Relaxed structures: Fm-3m Pt(100) on Pnma Nb2C(201)

12 cells of Pt(100) on 2 of Nb2C(201), with [01-3] along [010]; the film is strained by +3.3% and −4.9% in the plane and +1.3% along its normal. The learned potential PET-MAD placed the film on the substrate, for up to three pairs of terminations. DFT then relaxed up to 6 Å on each side of the interface, with the rest of the substrate held and the rest of the film rigid, and the same atoms of each slab alone.

The interface (C32Nb64Pt72), relaxed in r2SCAN+rVV10:
168
Lattice="6.1757 0 0 0 14.7813 0 0 0 38.4" pbc="T T F"
Nb 2.318 1.125 6.651
Nb 5.406 1.125 6.651
Nb 2.324 8.263 6.729
Nb 5.411 8.263 6.729
C 0.774 14.369 6.732
C 3.862 14.369 6.732
C 2.31 3.259 6.949
C 5.398 3.259 6.949
Nb 2.315 5.391 7.238
Nb 5.403 5.391 7.238
Nb 2.318 12.983 7.206
Nb 5.406 12.983 7.206
Nb 0.771 10.494 8.289
Nb 3.859 10.494 8.289
Nb 0.769 3.071 8.367
Nb 3.857 3.071 8.367
C 0.771 5.253 8.67
C 3.859 5.253 8.67
C 2.315 9.012 8.71
C 5.403 9.012 8.71
Nb 0.773 0.202 8.98
Nb 3.861 0.202 8.98
Nb 0.773 7.47 8.996
Nb 3.861 7.47 8.996
Nb 2.316 12.563 10.066
Nb 5.404 12.563 10.066
Nb 2.316 5.086 10.211
Nb 5.404 5.086 10.211
C 0.771 11.045 10.404
C 3.859 11.045 10.404
C 2.315 14.761 10.492
C 5.403 14.761 10.492
Nb 2.316 2.16 10.847
Nb 5.404 2.16 10.847
Nb 2.317 9.563 10.784
Nb 5.405 9.563 10.784
Nb 0.772 7.117 11.996
Nb 3.86 7.117 11.996
Nb 0.772 14.531 11.97
Nb 3.86 14.531 11.97
C 0.772 1.919 12.354
C 3.86 1.919 12.354
C 2.316 5.626 12.365
C 5.404 5.626 12.365
Nb 0.772 11.629 12.606
Nb 3.86 11.629 12.606
Nb 0.772 4.132 12.723
Nb 3.86 4.132 12.723
Nb 2.316 9.205 13.759
Nb 5.404 9.205 13.759
Nb 2.316 1.708 13.876
Nb 5.404 1.708 13.876
C 0.772 7.711 14.117
C 3.86 7.711 14.117
C 2.316 11.418 14.128
C 5.404 11.418 14.128
Nb 2.316 6.22 14.486
Nb 5.404 6.22 14.486
Nb 2.316 13.587 14.511
Nb 5.404 13.587 14.511
Nb 0.77 11.185 15.625
Nb 3.859 11.185 15.621
Nb 0.752 3.777 15.711
Nb 3.843 3.777 15.708
C 0.768 13.36 16.009
C 3.867 13.359 16.006
C 2.298 2.295 16.086
C 5.388 2.298 16.109
Nb 0.766 8.274 16.272
Nb 3.852 8.274 16.278
Nb 0.759 0.791 16.444
Nb 3.845 0.792 16.432
Nb 2.293 5.864 17.468
Nb 5.38 5.867 17.468
Nb 2.325 13.101 17.502
Nb 5.403 13.131 17.517
C 3.832 4.373 17.83
C 2.321 8.097 17.793
C 5.387 8.104 17.788
C 0.743 4.379 17.855
Nb 2.305 10.272 18.1
Nb 5.39 10.3 18.084
Nb 2.283 2.897 18.237
Nb 5.372 2.905 18.265
Nb 0.824 0.342 19.315
Nb 3.869 0.327 19.292
Nb 0.763 7.957 19.27
Nb 3.86 8.015 19.34
C 0.747 10.045 19.593
C 3.844 10.1 19.591
C 2.339 13.663 19.617
C 5.422 13.718 19.716
Nb 0.709 5.011 20.033
Nb 3.807 5.045 19.965
Nb 0.785 12.155 19.99
Nb 3.858 12.158 20.094
Pt 3.572 2.427 20.712
Pt 0.885 2.469 20.823
Pt 5.375 6.822 21.327
Pt 2.269 7.019 21.255
Pt 5.432 0.302 21.468
Pt 0.43 9.322 21.537
Pt 3.987 9.704 21.61
Pt 2.358 14.211 21.625
Pt 5.225 4.049 21.941
Pt 2.354 4.507 22.079
Pt 1.955 11.371 22.161
Pt 5.494 12.375 22.192
Pt 5.755 1.894 23.588
Pt 5.165 8.128 23.683
Pt 2.036 0.819 23.797
Pt 4.092 5.693 23.808
Pt 1.477 6.853 23.78
Pt 2.602 9.248 23.846
Pt 4.495 14.308 23.85
Pt 3.298 3.05 23.954
Pt 0.529 4.395 24.044
Pt 0.072 10.53 23.992
Pt 3.706 11.754 24.037
Pt 1.12 13.154 23.986
Pt 0.268 0.117 25.831
Pt 5.906 6.25 25.844
Pt 3.384 7.449 25.805
Pt 0.835 8.654 25.844
Pt 3.931 1.287 25.855
Pt 1.346 2.523 25.851
Pt 4.955 3.741 25.927
Pt 2.383 4.998 25.88
Pt 4.448 9.87 25.89
Pt 1.877 11.135 25.923
Pt 5.483 12.404 25.919
Pt 2.881 13.636 25.925
Pt 2.12 0.671 27.852
Pt 5.723 1.903 27.852
Pt 3.149 3.134 27.852
Pt 0.576 4.366 27.852
Pt 4.179 5.598 27.852
Pt 1.605 6.83 27.852
Pt 5.208 8.062 27.852
Pt 2.635 9.293 27.852
Pt 0.061 10.525 27.852
Pt 3.664 11.757 27.852
Pt 1.091 12.989 27.852
Pt 4.693 14.22 27.852
Pt 0.32 0.055 29.834
Pt 3.922 1.287 29.834
Pt 1.349 2.518 29.834
Pt 4.952 3.75 29.834
Pt 2.378 4.982 29.834
Pt 5.981 6.214 29.834
Pt 3.408 7.446 29.834
Pt 0.834 8.677 29.834
Pt 4.437 9.909 29.834
Pt 1.864 11.141 29.834
Pt 5.466 12.373 29.834
Pt 2.893 13.604 29.834
Pt 2.121 0.673 31.773
Pt 5.723 1.905 31.773
Pt 3.15 3.136 31.773
Pt 0.577 4.368 31.773
Pt 4.179 5.6 31.773
Pt 1.606 6.832 31.773
Pt 5.209 8.063 31.773
Pt 2.635 9.295 31.773
Pt 0.062 10.527 31.773
Pt 3.665 11.759 31.773
Pt 1.092 12.991 31.773
Pt 4.694 14.222 31.773

The strained slab of Fm-3m Pt(100) alone (Pt72), relaxed in r2SCAN+rVV10:
72
Lattice="6.1757 0 0 0 14.7813 0 0 0 23.04" pbc="T T F"
Pt 3.855 1.221 6.629
Pt 1.279 2.453 6.628
Pt 4.884 3.685 6.628
Pt 2.312 4.915 6.629
Pt 5.911 6.149 6.629
Pt 3.34 7.38 6.628
Pt 0.765 8.612 6.628
Pt 4.369 9.843 6.628
Pt 1.796 11.075 6.629
Pt 5.396 12.308 6.628
Pt 2.826 13.539 6.628
Pt 0.251 14.771 6.628
Pt 2.054 0.603 8.562
Pt 5.657 1.835 8.564
Pt 3.083 3.066 8.563
Pt 0.51 4.298 8.563
Pt 4.113 5.529 8.564
Pt 1.539 6.761 8.562
Pt 5.142 7.994 8.564
Pt 2.568 9.225 8.563
Pt 6.171 10.457 8.563
Pt 3.598 11.688 8.564
Pt 1.025 12.92 8.562
Pt 4.627 14.152 8.564
Pt 3.856 1.214 10.53
Pt 1.284 2.446 10.53
Pt 4.886 3.678 10.531
Pt 2.313 4.91 10.53
Pt 5.916 6.142 10.53
Pt 3.342 7.373 10.53
Pt 0.769 8.605 10.53
Pt 4.371 9.837 10.53
Pt 1.798 11.069 10.53
Pt 5.401 12.3 10.53
Pt 2.827 13.532 10.53
Pt 0.254 14.764 10.53
Pt 2.057 0.596 12.508
Pt 5.659 1.827 12.508
Pt 3.086 3.059 12.508
Pt 0.513 4.291 12.508
Pt 4.115 5.523 12.508
Pt 1.542 6.755 12.508
Pt 5.144 7.986 12.508
Pt 2.571 9.218 12.508
Pt 6.174 10.45 12.508
Pt 3.6 11.682 12.508
Pt 1.027 12.913 12.508
Pt 4.63 14.145 12.508
Pt 3.859 1.211 14.491
Pt 1.286 2.443 14.491
Pt 4.888 3.675 14.491
Pt 2.315 4.907 14.491
Pt 5.917 6.138 14.491
Pt 3.344 7.37 14.491
Pt 0.771 8.602 14.491
Pt 4.373 9.834 14.491
Pt 1.8 11.066 14.491
Pt 5.403 12.297 14.491
Pt 2.829 13.529 14.491
Pt 0.256 14.761 14.491
Pt 2.057 0.598 16.429
Pt 5.66 1.829 16.429
Pt 3.087 3.061 16.429
Pt 0.513 4.293 16.429
Pt 4.116 5.525 16.429
Pt 1.543 6.756 16.429
Pt 5.145 7.988 16.429
Pt 2.572 9.22 16.429
Pt 6.175 10.452 16.429
Pt 3.601 11.683 16.429
Pt 1.028 12.915 16.429
Pt 4.631 14.147 16.429

The interface (C32Nb64Pt72), relaxed in r2SCAN+rVV10:
168
Lattice="6.1757 0 0 0 14.7813 0 0 0 38.4" pbc="T T F"
Nb 0.767 10.342 6.672
Nb 3.855 10.342 6.672
Nb 0.771 3.151 6.752
Nb 3.859 3.151 6.752
C 2.312 8.837 6.859
C 5.4 8.837 6.859
C 0.772 5.179 7.034
C 3.86 5.179 7.034
Nb 0.768 0.261 7.21
Nb 3.856 0.261 7.21
Nb 0.771 7.385 7.241
Nb 3.859 7.385 7.241
Nb 2.314 12.542 8.263
Nb 5.402 12.542 8.263
Nb 2.317 5.068 8.451
Nb 5.405 5.068 8.451
C 2.312 14.766 8.646
C 5.4 14.766 8.646
C 0.769 11.017 8.668
C 3.857 11.017 8.668
Nb 2.314 2.158 9.042
Nb 5.402 2.158 9.042
Nb 2.314 9.536 9.041
Nb 5.402 9.536 9.041
Nb 0.769 14.515 10.146
Nb 3.857 14.515 10.146
Nb 0.772 7.122 10.205
Nb 3.86 7.122 10.205
C 0.771 1.919 10.574
C 3.858 1.919 10.574
C 2.314 5.645 10.599
C 5.402 5.645 10.599
Nb 0.773 11.615 10.804
Nb 3.861 11.615 10.804
Nb 0.77 4.136 10.936
Nb 3.858 4.136 10.936
Nb 2.316 9.205 11.967
Nb 5.404 9.205 11.967
Nb 2.316 1.708 12.084
Nb 5.404 1.708 12.084
C 0.772 7.711 12.326
C 3.86 7.711 12.326
C 2.316 11.418 12.336
C 5.404 11.418 12.336
Nb 2.316 6.22 12.694
Nb 5.404 6.22 12.694
Nb 2.316 13.587 12.72
Nb 5.404 13.587 12.72
Nb 0.772 3.783 13.882
Nb 3.86 3.783 13.882
Nb 0.772 11.197 13.856
Nb 3.86 11.197 13.856
C 0.772 13.366 14.24
C 3.86 13.366 14.24
C 2.316 2.292 14.251
C 5.404 2.292 14.251
Nb 0.772 8.295 14.492
Nb 3.86 8.295 14.492
Nb 0.772 0.798 14.609
Nb 3.86 0.798 14.609
Nb 5.387 5.872 15.643
Nb 2.299 5.872 15.653
Nb 2.314 13.146 15.782
Nb 5.399 13.144 15.781
C 0.751 4.377 15.986
C 3.838 4.376 15.981
C 2.329 8.105 16.009
C 5.414 8.105 16.001
Nb 5.38 2.891 16.346
Nb 2.293 2.887 16.352
Nb 5.455 10.29 16.444
Nb 2.379 10.28 16.454
Nb 0.754 0.46 17.508
Nb 3.841 0.459 17.502
Nb 0.788 7.881 17.507
Nb 3.884 7.872 17.532
C 2.306 13.739 17.927
C 5.396 13.756 17.934
C 0.867 10.033 17.977
C 3.935 10.045 17.989
Nb 0.631 4.94 18.148
Nb 3.769 4.954 18.136
Nb 0.776 12.226 18.404
Nb 3.866 12.246 18.433
Nb 5.386 2.602 19.326
Nb 2.322 2.637 19.375
Nb 5.508 9.775 19.438
Nb 2.428 9.684 19.497
C 3.833 1.118 19.57
C 0.74 1.171 19.629
C 2.18 4.771 19.571
C 5.269 4.801 19.663
Nb 2.125 6.827 19.92
Nb 2.266 14.47 19.943
Nb 5.221 6.897 19.965
Nb 5.349 14.405 20.001
Pt 5.663 11.962 21.039
Pt 0.785 8.597 21.516
Pt 0.896 2.117 21.581
Pt 4.869 3.918 21.556
Pt 2.32 4.574 21.62
Pt 1.923 11.065 21.611
Pt 3.855 1.359 21.652
Pt 4.32 9.661 21.718
Pt 3.427 13.234 21.825
Pt 3.475 7.171 22.011
Pt 0.124 6.04 22.12
Pt 0.722 14.195 22.096
Pt 3.328 2.907 23.738
Pt 0.2 10.301 23.673
Pt 5.801 1.55 23.832
Pt 0.764 3.951 23.777
Pt 2.643 9.039 23.824
Pt 3.891 11.404 23.781
Pt 2.415 0.402 23.85
Pt 4.385 5.317 23.913
Pt 5.386 7.866 23.878
Pt 4.909 13.868 23.925
Pt 1.844 6.479 24.002
Pt 1.414 12.604 23.972
Pt 1.563 2.175 25.796
Pt 5.178 3.398 25.815
Pt 4.643 9.591 25.808
Pt 2.079 10.788 25.848
Pt 5.692 12.017 25.837
Pt 0.551 14.506 25.846
Pt 4.121 0.963 25.873
Pt 2.611 4.612 25.862
Pt 0.025 5.862 25.866
Pt 3.625 7.136 25.875
Pt 1.013 8.354 25.874
Pt 3.149 13.256 25.894
Pt 2.347 0.319 27.824
Pt 5.949 1.55 27.824
Pt 3.376 2.782 27.824
Pt 0.803 4.014 27.824
Pt 4.405 5.246 27.824
Pt 1.832 6.478 27.824
Pt 5.434 7.709 27.824
Pt 2.861 8.941 27.824
Pt 0.288 10.173 27.824
Pt 3.89 11.405 27.824
Pt 1.317 12.636 27.824
Pt 4.92 13.868 27.824
Pt 4.149 0.934 29.806
Pt 1.576 2.166 29.806
Pt 5.178 3.398 29.806
Pt 2.605 4.63 29.806
Pt 0.032 5.861 29.806
Pt 3.634 7.093 29.806
Pt 1.061 8.325 29.806
Pt 4.663 9.557 29.806
Pt 2.09 10.789 29.806
Pt 5.693 12.02 29.806
Pt 3.12 13.252 29.806
Pt 0.546 14.484 29.806
Pt 2.347 0.321 31.745
Pt 5.95 1.552 31.745
Pt 3.377 2.784 31.745
Pt 0.803 4.016 31.745
Pt 4.406 5.248 31.745
Pt 1.833 6.479 31.745
Pt 5.435 7.711 31.745
Pt 2.862 8.943 31.745
Pt 0.289 10.175 31.745
Pt 3.891 11.407 31.745
Pt 1.318 12.638 31.745
Pt 4.921 13.87 31.745
